Relaxed structures from a DFT study of self-trapped holes (a peroxide at charge +2) in amorphous Ga2O3

They can include metastable forms and reference structures, such as a clean host or a free molecule. Learned potentials proposed many of the starting structures, and made any amorphous part.

A periodic cell (72 Ga and 108 O atoms, charge +2), relaxed in r2SCAN:
180
Lattice="12.9124 0 0 0 12.9124 0 0 0 12.9124" pbc="T T T"
Ga 10.292 6.485 0.019
O 4.283 6.995 0.101
O 4.564 3.196 0.215
Ga 7.872 1.973 0.748
Ga 0.316 3.29 0.693
O 0.464 8.826 0.814
O 11.351 3.365 0.89
O 0.935 1.622 0.996
O 7.37 10.31 0.988
Ga 8.232 11.933 1.026
O 6.988 0.394 1.134
O 9.274 5.13 1.063
Ga 7.461 5.088 1.288
Ga 0.917 10.538 1.287
O 2.741 10.954 1.276
O 11.494 6.2 1.401
Ga 0.437 6.375 1.404
Ga 10.943 0.282 1.614
O 0.144 12.21 1.63
O 6.937 3.341 1.664
Ga 4.104 9.796 1.7
O 9.962 11.598 1.726
Ga 3.668 12.559 1.705
O 9.354 1.409 1.797
O 1.057 4.597 1.758
O 4.489 5.127 1.775
Ga 5.049 3.257 2.034
Ga 4.732 7.039 2.087
Ga 10.684 4.54 2.231
O 3.142 8.22 2.239
O 5.59 8.77 2.155
O 4.798 1.322 2.264
O 6.859 6.429 2.342
O 5.044 11.461 2.398
Ga 0.728 0.804 2.764
Ga 6.308 0.166 2.881
Ga 6.813 9.993 2.868
O 2.557 0.288 3.01
O 11.724 0.984 3.098
O 0.513 7.039 3.138
O 0.987 10.063 3.192
O 7.708 11.719 3.151
Ga 1.733 8.403 3.37
Ga 9.458 10.96 3.433
O 9.562 3.605 3.486
O 8.555 9.339 3.497
Ga 9.022 1.845 3.592
Ga 0.777 4.256 3.573
O 11.93 4.85 3.68
O 1.174 2.489 3.771
O 4.237 3.296 3.758
Ga 3.772 1.434 3.949
O 7.247 1.495 3.921
O 4.706 6.553 3.978
Ga 6.541 6.284 4.121
Ga 11.741 6.742 4.088
O 9.76 6.356 4.292
O 11.156 8.481 4.304
Ga 3.816 4.978 4.401
O 5.262 0.188 4.55
O 1.989 5.195 4.633
Ga 1.338 11.18 4.602
O 10.811 11.243 4.625
Ga 9.18 8.091 4.72
O 5.926 10.151 4.691
O 0.56 12.834 4.656
O 7.221 4.711 4.779
Ga 9.079 4.734 4.83
Ga 11.548 0.167 4.871
O 9.772 0.848 4.958
O 3.083 10.611 5.01
Ga 4.689 11.471 5.144
O 7.277 7.557 5.223
O 2.143 8.036 5.176
Ga 1.194 1.732 5.491
O 2.957 1.109 5.577
Ga 6.619 1.125 5.685
Ga 11.421 9.729 5.671
O 12.268 1.78 5.813
O 12.453 6.407 5.92
Ga 1.404 6.532 5.901
Ga 6.119 8.791 5.862
O 0.295 10.379 5.904
O 4.766 4.964 6.026
Ga 6.292 3.84 6.2
O 7.847 2.562 6.277
O 9.611 8.829 6.369
Ga 2.859 9.253 6.424
O 5.311 2.247 6.487
O 9.92 4.475 6.475
Ga 9.324 0.452 6.706
O 7.574 12.744 6.7
O 1.826 2.912 6.858
O 4.554 8.53 6.872
O 4.949 11.991 6.944
O 10.922 12.453 7.019
Ga 11.365 5.478 7.079
Ga 3.533 2.051 7.15
O 2.236 5.731 7.342
O 7.083 9.698 7.268
Ga 11.842 2.424 7.411
O 11.812 9.211 7.532
Ga 8.713 3.513 7.597
O 7.194 4.699 7.606
Ga 4.046 5.473 7.608
O 2.4 10.669 7.605
O 1.578 8.334 7.735
Ga 0.585 10.011 7.727
O 10.003 1.987 7.814
O 12.389 4.152 7.83
Ga 6.5 11.504 7.808
Ga 10.324 8.285 7.969
Ga 1.391 4.218 8.107
O 3.117 0.677 8.37
O 3.891 3.769 8.359
O 10.498 6.436 8.431
Ga 3.673 11.692 8.408
O 6.988 8.804 8.455
Ga 11.822 12.618 8.6
O 5.141 6.523 8.682
Ga 4.964 8.629 8.746
O 12.588 1.423 8.758
O 5.075 10.491 8.98
Ga 6.567 5.43 9.134
O 0.069 11.278 9.085
O 7.681 11.649 9.238
O 8.985 3.81 9.449
Ga 1.812 7.772 9.459
O 9.63 8.898 9.526
Ga 8.095 9.901 9.598
Ga 9.904 1.721 9.716
O 1.563 3.424 9.726
O 8.094 1.377 9.817
Ga 9.604 5.54 9.842
O 1.2 6.11 9.753
O 10.518 12.859 9.902
O 7.902 6.32 10.049
O 3.577 8.261 10.037
Ga 2.556 0.77 10.14
Ga 4.102 3.613 10.155
O 6.028 3.973 10.206
O 3.163 11.913 10.292
Ga 0.107 2.467 10.433
O 0.764 8.891 10.588
O 3.881 1.91 10.741
O 11.143 2.59 10.774
Ga 7.41 2.858 10.757
Ga 0.068 10.601 10.81
Ga 7.394 12.814 10.866
O 0.993 0.961 11.099
Ga 1.536 5.099 11.222
O 3.445 4.911 11.302
O 6.213 8.338 11.305
Ga 9.974 8.975 11.442
O 8.362 9.99 11.398
O 11.164 10.506 11.415
O 10.381 5.248 11.47
O 6.094 11.606 11.488
Ga 10.451 12.188 11.625
O 6.503 1.482 11.725
Ga 7.346 6.927 11.747
Ga 4.355 8.205 11.714
Ga 4.241 11.51 11.694
O 0.396 3.783 11.87
O 11.303 7.773 11.89
Ga 0.186 8.041 12.132
O 8.64 2.913 12.214
Ga 10.402 3.539 12.212
O 0.875 11.346 12.228
O 8.745 12.557 12.169
Ga 4.779 1.593 12.339
Ga 6.673 9.972 12.266
O 8.876 7.607 12.454
O 6.562 5.479 12.57
O 1.052 6.45 12.556
O 4.518 9.868 12.573
O 11.445 0.389 12.721
O 3.897 0.063 12.81
Ga 0.441 0.161 12.78
Ga 4.592 5.128 12.81

A periodic cell (72 Ga and 108 O atoms, charge +2), relaxed in HSE06:
180
Lattice="12.9124 0 0 0 12.9124 0 0 0 12.9124" pbc="T T T"
Ga 10.291 6.486 0.014
O 4.283 6.993 0.104
O 4.622 3.193 0.204
Ga 0.293 3.293 0.686
Ga 7.92 2.012 0.825
O 0.457 8.853 0.81
O 11.331 3.388 0.875
O 0.902 1.625 0.989
O 7.371 10.317 0.987
Ga 8.23 11.938 1.02
O 7.024 0.432 1.128
O 9.262 5.141 1.067
Ga 7.452 5.113 1.29
Ga 0.922 10.548 1.292
O 2.744 10.961 1.299
O 11.48 6.202 1.402
Ga 0.42 6.352 1.414
Ga 10.96 0.262 1.622
O 0.142 12.213 1.628
O 6.952 3.368 1.693
Ga 4.102 9.794 1.694
O 9.955 11.602 1.73
Ga 3.682 12.56 1.702
O 9.388 1.419 1.834
O 1.034 4.582 1.765
O 4.495 5.121 1.765
Ga 5.062 3.26 2.028
Ga 4.732 7.039 2.085
Ga 10.671 4.548 2.229
O 3.148 8.221 2.248
O 5.585 8.778 2.163
O 4.826 1.329 2.263
O 6.84 6.44 2.349
O 5.058 11.471 2.387
Ga 0.733 0.805 2.757
Ga 6.32 0.172 2.873
Ga 6.808 10.002 2.865
O 2.572 0.336 2.976
O 11.732 0.966 3.103
O 0.506 7.04 3.132
O 7.71 11.721 3.137
O 0.997 10.057 3.195
Ga 1.733 8.397 3.367
Ga 9.456 10.958 3.429
O 9.563 3.615 3.499
O 8.55 9.348 3.505
Ga 9.047 1.849 3.627
Ga 0.763 4.249 3.577
O 4.231 3.296 3.743
O 11.924 4.861 3.67
O 1.146 2.486 3.78
Ga 3.792 1.436 3.94
O 7.272 1.48 3.927
O 4.697 6.535 3.971
Ga 6.529 6.295 4.125
Ga 11.737 6.749 4.09
O 9.756 6.367 4.296
O 11.151 8.484 4.312
Ga 3.811 4.967 4.4
O 5.272 0.19 4.545
O 1.984 5.189 4.624
Ga 1.34 11.161 4.609
O 10.799 11.245 4.631
O 0.579 12.818 4.633
Ga 9.176 8.098 4.722
O 5.925 10.164 4.693
O 7.216 4.733 4.791
Ga 9.07 4.75 4.831
Ga 11.563 0.153 4.861
O 9.795 0.85 4.981
O 3.089 10.614 5.015
Ga 4.691 11.48 5.148
O 7.264 7.572 5.217
O 2.127 8.037 5.185
Ga 1.207 1.705 5.48
O 2.971 1.101 5.561
Ga 6.63 1.127 5.684
Ga 11.417 9.729 5.675
O 12.293 1.719 5.837
O 12.45 6.401 5.914
Ga 1.4 6.519 5.888
Ga 6.117 8.807 5.86
O 0.287 10.385 5.908
O 4.751 4.951 6.027
Ga 6.288 3.843 6.202
O 7.838 2.575 6.269
O 9.612 8.823 6.373
Ga 2.856 9.256 6.428
O 5.314 2.245 6.479
O 9.907 4.486 6.471
Ga 9.337 0.428 6.716
O 7.581 12.752 6.706
O 1.841 2.882 6.847
O 4.556 8.542 6.869
O 4.958 11.997 6.942
O 10.912 12.425 7.048
Ga 3.544 2.03 7.141
Ga 11.362 5.472 7.07
O 2.218 5.718 7.338
O 7.073 9.692 7.283
Ga 11.836 2.404 7.404
O 11.82 9.2 7.521
Ga 8.711 3.511 7.589
O 7.184 4.686 7.613
Ga 4.031 5.461 7.609
O 2.397 10.689 7.588
Ga 0.585 10.016 7.726
O 10.002 1.979 7.805
O 12.392 4.134 7.778
O 1.598 8.361 7.76
Ga 6.503 11.504 7.804
Ga 10.335 8.281 7.966
Ga 1.388 4.186 8.071
O 3.13 0.675 8.376
O 3.879 3.764 8.365
O 10.503 6.432 8.425
O 6.983 8.83 8.449
Ga 3.674 11.693 8.401
Ga 11.821 12.612 8.615
O 5.134 6.511 8.668
Ga 4.961 8.637 8.737
O 12.567 1.424 8.768
O 5.073 10.496 8.961
Ga 6.558 5.42 9.133
O 0.062 11.267 9.091
O 7.677 11.644 9.235
O 9.002 3.811 9.428
Ga 1.827 7.802 9.482
O 9.636 8.898 9.517
Ga 8.108 9.904 9.593
Ga 9.915 1.726 9.709
O 1.521 3.464 9.715
O 8.118 1.375 9.825
Ga 9.596 5.536 9.829
O 1.212 6.157 9.788
O 10.526 12.866 9.915
O 7.894 6.309 10.044
O 3.603 8.263 10.043
Ga 2.553 0.758 10.142
Ga 4.101 3.617 10.158
O 6.028 3.963 10.208
O 3.183 11.917 10.292
Ga 0.102 2.478 10.436
O 0.781 8.905 10.618
O 3.822 1.935 10.764
O 11.136 2.597 10.782
Ga 7.383 2.817 10.764
Ga 0.07 10.603 10.821
Ga 7.39 12.8 10.859
O 0.986 0.969 11.089
Ga 1.534 5.109 11.22
O 3.442 4.9 11.314
O 6.221 8.338 11.332
Ga 9.987 8.971 11.431
O 8.372 9.972 11.388
O 11.167 10.507 11.411
O 10.352 5.249 11.467
O 6.102 11.569 11.479
O 6.443 1.424 11.626
Ga 10.446 12.184 11.625
Ga 7.356 6.926 11.739
Ga 4.366 8.209 11.725
Ga 4.256 11.504 11.694
O 0.406 3.786 11.871
O 11.309 7.772 11.893
Ga 0.19 8.04 12.147
O 8.609 2.897 12.227
Ga 10.372 3.544 12.203
O 0.876 11.366 12.225
O 8.739 12.528 12.16
Ga 4.767 1.589 12.324
Ga 6.696 9.963 12.266
O 8.883 7.606 12.444
O 6.562 5.495 12.574
O 1.04 6.449 12.579
O 4.498 9.866 12.579
O 11.437 0.374 12.728
O 3.914 0.052 12.81
Ga 0.43 0.168 12.772
Ga 4.597 5.13 12.808

A periodic cell (72 Ga and 108 O atoms, charge +1, net moment 1 μB), relaxed in r2SCAN:
180
Lattice="12.9124 0 0 0 12.9124 0 0 0 12.9124" pbc="T T T"
O 4.215 6.946 0.13
O 4.664 3.172 0.204
Ga 0.285 3.3 0.694
O 0.427 8.821 0.796
Ga 7.93 2.025 0.856
O 11.319 3.385 0.887
O 0.902 1.624 0.986
O 7.409 10.309 0.989
Ga 8.236 11.951 1.017
O 7.015 0.447 1.111
O 9.258 5.165 1.067
Ga 7.447 5.133 1.34
Ga 0.884 10.524 1.306
O 11.492 6.226 1.382
Ga 0.439 6.402 1.391
O 2.691 10.97 1.418
Ga 10.985 0.242 1.618
O 0.111 12.209 1.637
O 6.97 3.377 1.739
O 1.042 4.606 1.748
Ga 4.067 9.783 1.667
O 9.968 11.592 1.716
Ga 3.672 12.553 1.715
O 9.401 1.406 1.832
O 4.496 5.096 1.792
Ga 5.077 3.251 2.044
Ga 4.722 7.036 2.084
O 5.565 8.787 2.135
Ga 10.668 4.572 2.226
O 3.118 8.204 2.23
O 4.815 1.327 2.25
O 6.835 6.481 2.38
O 5.077 11.475 2.375
Ga 0.733 0.816 2.76
Ga 6.317 0.171 2.86
Ga 6.788 10.006 2.866
O 2.567 0.34 2.994
O 11.732 0.986 3.104
O 0.528 7.028 3.136
O 7.717 11.734 3.127
O 0.935 10.032 3.214
Ga 1.742 8.398 3.389
Ga 9.459 10.96 3.418
O 9.55 3.624 3.482
O 8.553 9.348 3.478
Ga 9.06 1.85 3.624
Ga 0.776 4.269 3.564
O 11.926 4.857 3.665
O 1.162 2.5 3.768
O 4.25 3.288 3.766
O 7.274 1.497 3.896
Ga 3.797 1.435 3.954
O 4.673 6.565 3.976
Ga 11.75 6.746 4.071
Ga 6.508 6.397 4.174
O 9.764 6.364 4.253
O 11.181 8.488 4.252
Ga 3.817 4.975 4.389
O 5.279 0.199 4.533
O 1.989 5.196 4.63
Ga 1.361 11.164 4.596
O 10.821 11.237 4.606
O 0.585 12.823 4.634
Ga 9.198 8.1 4.684
O 5.957 10.15 4.698
O 7.19 4.8 4.784
Ga 9.041 4.761 4.811
Ga 11.568 0.143 4.861
O 9.793 0.832 4.968
O 3.112 10.604 4.977
Ga 4.724 11.469 5.135
O 2.168 8.037 5.192
O 7.319 7.624 5.27
Ga 1.205 1.715 5.475
O 2.971 1.101 5.574
Ga 11.449 9.713 5.647
Ga 6.641 1.167 5.659
O 12.28 1.746 5.803
O 12.458 6.413 5.905
Ga 1.412 6.535 5.908
O 0.299 10.404 5.901
O 4.735 4.953 6.029
Ga 6.343 8.962 6.044
O 7.854 2.643 6.194
Ga 6.288 3.875 6.193
O 9.691 8.828 6.321
O 9.909 4.503 6.44
Ga 2.949 9.251 6.421
O 5.325 2.26 6.474
Ga 9.357 0.414 6.713
O 7.588 12.827 6.707
O 1.817 2.883 6.843
O 4.66 8.615 6.908
O 4.959 12.024 6.92
O 10.948 12.418 7.017
Ga 11.355 5.484 7.053
Ga 3.545 2.041 7.151
O 2.199 5.69 7.347
O 7.312 9.916 7.309
Ga 11.825 2.407 7.384
O 11.887 9.156 7.511
Ga 8.717 3.526 7.565
O 7.183 4.688 7.632
Ga 4.004 5.396 7.626
O 2.425 10.691 7.56
O 1.659 8.341 7.737
Ga 0.63 10.007 7.709
O 9.994 1.968 7.769
O 12.363 4.139 7.786
Ga 6.526 11.559 7.785
Ga 10.369 8.283 7.936
Ga 1.35 4.176 8.072
O 3.117 0.679 8.379
O 3.861 3.68 8.361
O 10.509 6.436 8.419
Ga 3.684 11.717 8.392
Ga 11.835 12.618 8.604
O 12.576 1.438 8.751
O 5.028 6.387 8.752
Ga 4.969 8.715 8.792
O 6.816 8.46 8.922
O 5.076 10.578 8.995
O 0.096 11.283 9.071
Ga 6.53 5.422 9.152
O 7.65 11.682 9.268
O 9.092 3.798 9.384
O 9.615 8.921 9.431
Ga 7.992 9.836 9.4
Ga 1.859 7.792 9.469
Ga 9.894 1.764 9.691
O 1.502 3.464 9.72
O 8.109 1.39 9.823
Ga 9.614 5.527 9.825
O 1.197 6.159 9.777
O 10.522 12.89 9.882
Ga 2.524 0.744 10.144
O 7.893 6.226 10.108
O 3.609 8.281 10.062
Ga 4.098 3.593 10.163
O 6.014 3.934 10.225
O 3.13 11.901 10.291
Ga 0.081 2.475 10.44
O 0.793 8.916 10.583
O 3.765 1.929 10.802
O 11.128 2.581 10.804
Ga 7.331 2.768 10.795
Ga 0.09 10.618 10.804
Ga 7.366 12.744 10.841
O 0.946 0.946 11.081
Ga 1.528 5.099 11.207
O 3.43 4.876 11.319
Ga 9.962 8.992 11.327
O 8.363 9.98 11.253
O 11.175 10.516 11.366
O 10.367 5.246 11.474
O 6.187 8.308 11.53
O 6.386 1.352 11.582
O 6.073 11.522 11.551
Ga 10.432 12.187 11.587
Ga 4.222 11.461 11.68
Ga 7.355 6.902 11.776
O 11.293 7.783 11.812
Ga 4.322 8.191 11.772
O 0.391 3.784 11.875
Ga 0.172 8.044 12.098
O 8.582 2.897 12.236
Ga 10.356 3.542 12.213
Ga 6.799 9.94 12.247
O 0.883 11.344 12.247
O 8.73 12.524 12.151
Ga 4.739 1.548 12.341
O 8.883 7.632 12.435
O 1.037 6.458 12.545
O 6.551 5.474 12.617
O 4.291 9.845 12.593
O 11.431 0.368 12.711
O 3.86 0.02 12.813
Ga 0.423 0.157 12.771
Ga 4.59 5.103 12.82
Ga 10.296 6.517 12.905

A periodic cell (72 Ga and 108 O atoms), relaxed in r2SCAN:
180
Lattice="12.9124 0 0 0 12.9124 0 0 0 12.9124" pbc="T T T"
O 4.121 6.931 0.142
O 4.713 3.177 0.179
Ga 0.27 3.323 0.688
O 0.419 8.835 0.781
Ga 7.948 2.077 0.884
O 11.306 3.411 0.883
O 0.881 1.642 0.97
O 9.246 5.198 1.041
O 7.458 10.351 1.021
Ga 8.255 12.003 1.019
O 7.031 0.497 1.099
Ga 7.431 5.193 1.304
Ga 0.875 10.534 1.313
O 11.482 6.26 1.364
Ga 0.433 6.436 1.376
O 2.666 11.008 1.536
Ga 11.009 0.246 1.607
Ga 4.025 9.79 1.649
O 0.102 12.225 1.634
O 6.986 3.432 1.745
O 1.031 4.63 1.738
O 9.977 11.616 1.722
Ga 3.685 12.577 1.717
O 9.42 1.425 1.826
O 4.503 5.096 1.784
Ga 5.096 3.272 2.029
Ga 4.715 7.057 2.056
O 5.536 8.832 2.127
O 4.836 1.357 2.237
Ga 10.655 4.613 2.208
O 3.095 8.212 2.226
O 6.814 6.531 2.36
O 5.109 11.519 2.356
Ga 0.74 0.839 2.746
Ga 6.326 0.198 2.848
Ga 6.766 10.056 2.865
O 2.58 0.415 2.965
O 11.74 1.005 3.095
O 0.527 7.04 3.128
O 7.726 11.781 3.143
O 0.898 10.026 3.225
Ga 1.738 8.409 3.4
Ga 9.452 10.985 3.418
O 9.545 3.65 3.462
O 8.544 9.38 3.476
Ga 9.079 1.87 3.62
Ga 0.77 4.297 3.554
O 11.918 4.881 3.65
O 1.149 2.527 3.76
O 4.26 3.31 3.756
Ga 3.818 1.464 3.947
O 7.285 1.535 3.872
O 4.661 6.594 3.954
Ga 11.744 6.769 4.051
O 9.753 6.39 4.209
Ga 6.497 6.468 4.163
O 11.188 8.512 4.224
Ga 3.821 4.998 4.364
O 5.292 0.228 4.526
O 1.992 5.217 4.616
Ga 1.371 11.159 4.594
O 10.829 11.247 4.595
O 0.605 12.825 4.606
Ga 9.195 8.124 4.666
O 5.961 10.174 4.699
Ga 11.581 0.142 4.84
Ga 9.019 4.793 4.78
O 7.171 4.864 4.767
O 9.804 0.834 4.951
O 3.126 10.617 4.967
Ga 4.737 11.495 5.139
O 2.179 8.054 5.199
O 7.326 7.67 5.27
Ga 1.213 1.714 5.453
O 2.983 1.108 5.559
Ga 6.657 1.218 5.637
Ga 11.457 9.72 5.64
O 12.289 1.729 5.788
O 12.46 6.439 5.884
Ga 1.415 6.552 5.905
O 0.297 10.423 5.901
O 4.721 4.97 6.014
O 7.86 2.713 6.137
Ga 6.404 9.038 6.093
Ga 6.291 3.922 6.182
O 9.729 8.819 6.301
O 9.907 4.541 6.396
Ga 2.994 9.258 6.434
O 5.335 2.293 6.459
Ga 9.38 0.402 6.697
O 7.599 12.903 6.702
O 1.813 2.872 6.822
O 4.701 8.64 6.927
O 4.977 12.051 6.918
Ga 11.356 5.501 7.024
O 10.964 12.407 7.004
Ga 3.554 2.038 7.141
O 2.172 5.678 7.338
O 7.375 10.005 7.303
Ga 11.814 2.403 7.357
Ga 8.733 3.554 7.527
O 11.905 9.171 7.518
O 2.436 10.715 7.538
O 7.193 4.706 7.635
Ga 3.973 5.356 7.615
O 9.989 1.96 7.721
O 12.352 4.138 7.733
O 1.689 8.357 7.739
Ga 0.65 10.02 7.705
Ga 6.572 11.604 7.754
Ga 10.386 8.295 7.931
Ga 1.328 4.157 8.039
O 3.829 3.639 8.348
O 3.121 0.682 8.369
O 10.544 6.446 8.406
Ga 3.705 11.72 8.39
Ga 11.834 12.629 8.599
O 12.566 1.456 8.737
O 4.957 6.3 8.78
Ga 5.027 8.727 8.832
O 5.072 10.598 9.004
Ga 6.531 5.474 9.145
O 0.117 11.31 9.063
O 9.226 3.798 9.306
O 6.709 8.289 9.278
Ga 7.851 9.721 9.296
O 7.618 11.671 9.283
O 9.557 8.889 9.389
Ga 1.896 7.814 9.478
Ga 9.884 1.81 9.663
O 1.458 3.495 9.703
O 8.109 1.418 9.82
Ga 9.669 5.521 9.812
O 1.189 6.201 9.784
O 10.511 0.011 9.855
Ga 2.516 0.749 10.129
Ga 4.113 3.603 10.149
O 3.627 8.278 10.082
O 6.013 3.928 10.201
O 7.934 6.096 10.158
O 3.122 11.914 10.285
Ga 0.066 2.485 10.438
O 0.808 8.945 10.572
O 3.716 1.958 10.812
O 11.122 2.567 10.826
Ga 7.277 2.736 10.809
Ga 0.103 10.643 10.797
Ga 7.343 12.704 10.826
O 0.931 0.948 11.061
Ga 1.523 5.111 11.187
O 8.37 10.004 11.191
O 3.419 4.866 11.312
Ga 9.948 9.011 11.255
O 11.18 10.537 11.315
O 6.327 1.298 11.519
O 10.42 5.249 11.465
Ga 10.415 12.199 11.548
O 6.054 11.487 11.613
Ga 7.339 6.947 11.712
Ga 4.205 11.443 11.672
O 11.294 7.813 11.772
Ga 4.296 8.21 11.811
O 0.397 3.791 11.87
O 6.153 8.325 11.878
Ga 0.171 8.062 12.071
O 8.721 12.536 12.138
O 8.555 2.916 12.229
Ga 10.341 3.553 12.207
Ga 4.71 1.543 12.33
Ga 6.898 9.953 12.271
O 0.892 11.354 12.256
O 8.888 7.645 12.38
O 1.017 6.471 12.53
O 6.526 5.511 12.591
O 4.06 9.853 12.594
O 11.426 0.358 12.693
O 3.832 0.017 12.808
Ga 0.418 0.169 12.755
Ga 4.585 5.116 12.804
Ga 10.299 6.546 12.868

A periodic cell (72 Ga and 108 O atoms, charge +1, net moment 1 μB), relaxed in HSE06:
180
Lattice="12.9124 0 0 0 12.9124 0 0 0 12.9124" pbc="T T T"
O 4.223 6.949 0.126
O 4.697 3.171 0.195
Ga 0.266 3.304 0.685
O 0.423 8.848 0.792
Ga 7.948 2.046 0.896
O 11.304 3.409 0.873
O 0.871 1.63 0.981
O 7.419 10.309 0.99
Ga 8.236 11.952 1.021
O 7.043 0.463 1.117
O 9.246 5.185 1.073
Ga 7.438 5.15 1.337
Ga 0.891 10.535 1.311
O 11.48 6.23 1.376
Ga 0.423 6.381 1.398
O 2.697 10.975 1.444
Ga 10.985 0.241 1.62
O 0.117 12.212 1.634
Ga 4.061 9.776 1.66
O 9.963 11.601 1.726
Ga 3.684 12.552 1.718
O 6.975 3.397 1.751
O 1.023 4.595 1.752
O 4.5 5.093 1.777
O 9.417 1.421 1.853
Ga 5.084 3.255 2.037
Ga 4.724 7.033 2.082
O 5.559 8.795 2.141
Ga 10.656 4.584 2.22
O 3.124 8.201 2.239
O 4.84 1.334 2.251
O 6.817 6.483 2.385
O 5.089 11.483 2.37
Ga 0.737 0.816 2.751
Ga 6.325 0.171 2.858
Ga 6.783 10.012 2.867
O 2.58 0.386 2.962
O 11.738 0.972 3.102
O 0.521 7.031 3.13
O 7.717 11.729 3.123
O 0.948 10.025 3.218
Ga 1.743 8.39 3.39
Ga 9.457 10.957 3.417
O 9.548 3.633 3.489
O 8.551 9.352 3.484
Ga 9.072 1.856 3.645
Ga 0.763 4.264 3.566
O 11.92 4.87 3.653
O 1.133 2.499 3.776
O 4.242 3.291 3.75
Ga 3.814 1.438 3.946
O 7.29 1.483 3.901
O 4.668 6.547 3.971
Ga 11.747 6.752 4.074
Ga 6.499 6.404 4.179
O 9.761 6.375 4.258
O 11.18 8.49 4.263
Ga 3.813 4.964 4.392
O 5.285 0.198 4.53
O 1.985 5.19 4.621
Ga 1.361 11.149 4.602
O 10.812 11.24 4.611
O 0.601 12.81 4.607
Ga 9.195 8.107 4.688
O 5.955 10.157 4.703
Ga 11.578 0.134 4.844
O 7.188 4.818 4.798
Ga 9.036 4.776 4.808
O 9.811 0.837 4.979
O 3.113 10.609 4.989
Ga 4.725 11.474 5.139
O 2.155 8.036 5.202
O 7.308 7.637 5.265
Ga 1.214 1.694 5.464
O 2.981 1.102 5.561
Ga 6.648 1.167 5.658
Ga 11.446 9.716 5.651
O 12.3 1.686 5.827
O 12.458 6.404 5.9
Ga 1.411 6.52 5.898
O 0.292 10.414 5.907
O 4.723 4.939 6.032
Ga 6.341 8.973 6.047
O 7.849 2.647 6.186
Ga 6.287 3.874 6.194
O 9.691 8.826 6.323
O 9.901 4.511 6.431
Ga 2.942 9.255 6.427
O 5.326 2.258 6.465
Ga 9.365 0.398 6.713
O 7.592 12.833 6.708
O 1.825 2.86 6.834
O 4.657 8.633 6.915
O 4.965 12.03 6.919
Ga 11.354 5.475 7.046
O 10.928 12.392 7.045
Ga 3.552 2.029 7.145
O 2.186 5.676 7.342
O 7.294 9.912 7.33
Ga 11.819 2.385 7.38
O 11.891 9.151 7.5
Ga 8.722 3.522 7.551
O 7.179 4.664 7.639
Ga 3.992 5.379 7.629
O 2.424 10.704 7.559
O 12.364 4.12 7.742
Ga 0.627 10.015 7.71
O 9.992 1.957 7.762
O 1.67 8.366 7.759
Ga 6.527 11.566 7.783
Ga 10.379 8.279 7.929
Ga 1.345 4.149 8.045
O 3.123 0.684 8.386
O 3.85 3.665 8.365
O 10.516 6.434 8.409
Ga 3.68 11.732 8.386
Ga 11.822 12.613 8.618
O 5.026 6.353 8.749
O 12.556 1.435 8.761
Ga 4.962 8.761 8.789
O 6.804 8.479 8.931
O 5.075 10.608 8.991
O 0.085 11.276 9.076
Ga 6.523 5.397 9.153
O 7.646 11.686 9.267
O 9.13 3.802 9.353
O 9.619 8.917 9.418
Ga 8.008 9.848 9.386
Ga 1.873 7.818 9.487
Ga 9.896 1.776 9.687
O 1.469 3.492 9.709
O 8.119 1.397 9.848
Ga 9.611 5.527 9.811
O 1.216 6.196 9.806
O 10.52 12.902 9.895
O 7.885 6.212 10.096
O 3.635 8.286 10.063
Ga 2.525 0.741 10.151
Ga 4.095 3.592 10.165
O 6.013 3.914 10.232
O 3.147 11.912 10.295
Ga 0.076 2.483 10.442
O 0.806 8.927 10.607
O 3.74 1.941 10.816
O 11.123 2.586 10.812
Ga 7.306 2.738 10.822
Ga 0.094 10.621 10.812
Ga 7.365 12.73 10.845
O 0.946 0.959 11.079
Ga 1.528 5.11 11.209
O 8.382 9.977 11.235
O 3.427 4.864 11.328
Ga 9.978 8.992 11.31
O 11.179 10.52 11.357
O 10.344 5.251 11.469
O 6.2 8.316 11.548
O 6.353 1.314 11.552
O 6.079 11.494 11.553
Ga 10.427 12.185 11.588
Ga 4.231 11.457 11.684
Ga 7.361 6.902 11.76
O 11.3 7.788 11.815
Ga 4.339 8.2 11.778
O 0.4 3.79 11.874
Ga 0.178 8.047 12.111
Ga 10.338 3.55 12.204
Ga 6.839 9.935 12.244
O 0.883 11.363 12.243
O 8.725 12.502 12.151
Ga 4.727 1.547 12.339
O 8.563 2.897 12.251
O 8.888 7.634 12.412
O 6.552 5.488 12.614
O 1.028 6.46 12.564
O 4.252 9.843 12.593
O 11.424 0.355 12.717
O 3.875 0.012 12.818
Ga 0.413 0.163 12.767
Ga 4.594 5.106 12.815
Ga 10.293 6.523 12.898
